Relaxed crystal structures

Li2TlBr5 (Cm), relaxed in r2SCAN+rVV10:
{"group": "Cm", "cell": {"a": 11.995, "b": 8.266, "c": 6.458, "beta": 121.55}, "sites": [["Li", "4b", 0, 0.212, 0], ["Tl", "2a", 0.2322, 0, 0.799], ["Br", "2a", 0.147, 0, 0.3248], ["Br", "2a", 0.4855, 0, 0.8671], ["Br", "2a", 0.9721, 0, 0.6834], ["Br", "4b", 0.2906, 0.2791, 1.0214]]}

LiTeBr4 (Cccm), relaxed in r2SCAN+rVV10:
{"group": "Cccm", "cell": {"a": 8.113, "b": 10.796, "c": 7.96}, "sites": [["Li", "4a", 0, 0, 0.25], ["Te", "4e", 0.25, 0.25, 0], ["Br", "8h", 0, 0.2531, 0.25], ["Br", "8l", 0.2346, 0.0002, 0]]}

LiTeBr4 (Cccm), no spin, relaxed in r2SCAN+rVV10:
{"group": "Cccm", "cell": {"a": 8.091, "b": 10.821, "c": 7.969}, "sites": [["Li", "4a", 0, 0, 0.25], ["Te", "4e", 0.25, 0.25, 0], ["Br", "8h", 0, 0.2529, 0.25], ["Br", "8l", 0.2352, 0.0006, 0]]}

Tl6SnBr8 (R-3), relaxed in r2SCAN+rVV10:
{"group": "R-3", "cell": {"a": 9.709, "c": 19.192}, "sites": [["Tl", "18f", 0.0134, 0.4008, 0.9221], ["Sn", "3a", 0, 0, 0], ["Br", "6c", 0, 0, 0.3331], ["Br", "18f", 0.0037, 0.2528, 0.0873]]}

Tl6SnBr8 (Fm-3m), relaxed in r2SCAN+rVV10:
{"group": "Fm-3m", "cell": {"a": 13.161}, "sites": [["Sn", "4a", 0, 0, 0], ["Tl", "24d", 0, 0.25, 0.25], ["Br", "8c", 0.25, 0.25, 0.25], ["Br", "24e", 0.2286, 0, 0]]}

LiTeBr4 (P-1), relaxed in r2SCAN+rVV10:
{"group": "P-1", "cell": {"a": 15.482, "b": 7.539, "c": 7.563, "alpha": 55.34, "beta": 88.2, "gamma": 94.02}, "sites": [["Te", "2i", 0.6733, -0.102, 0.7587], ["Te", "2i", 0.9527, 0.0448, 0.7452], ["Li", "2i", 0.9784, 0.5643, 0.7154], ["Li", "2i", 0.4287, 0.656, 0.7746], ["Br", "2i", 0.5317, 0.0725, 0.7098], ["Br", "2i", 0.5884, 0.54, 0.7962], ["Br", "2i", 0.7694, 0.2197, 0.7377], ["Br", "2i", 0.84, 0.6996, 0.8115], ["Br", "2i", 0.0857, 0.3489, 0.6554], ["Br", "2i", 0.0687, 0.7772, 0.8546], ["Br", "2i", 0.6478, 0.6781, 0.1936], ["Br", "2i", 0.6977, 0.1049, 0.3262]]}
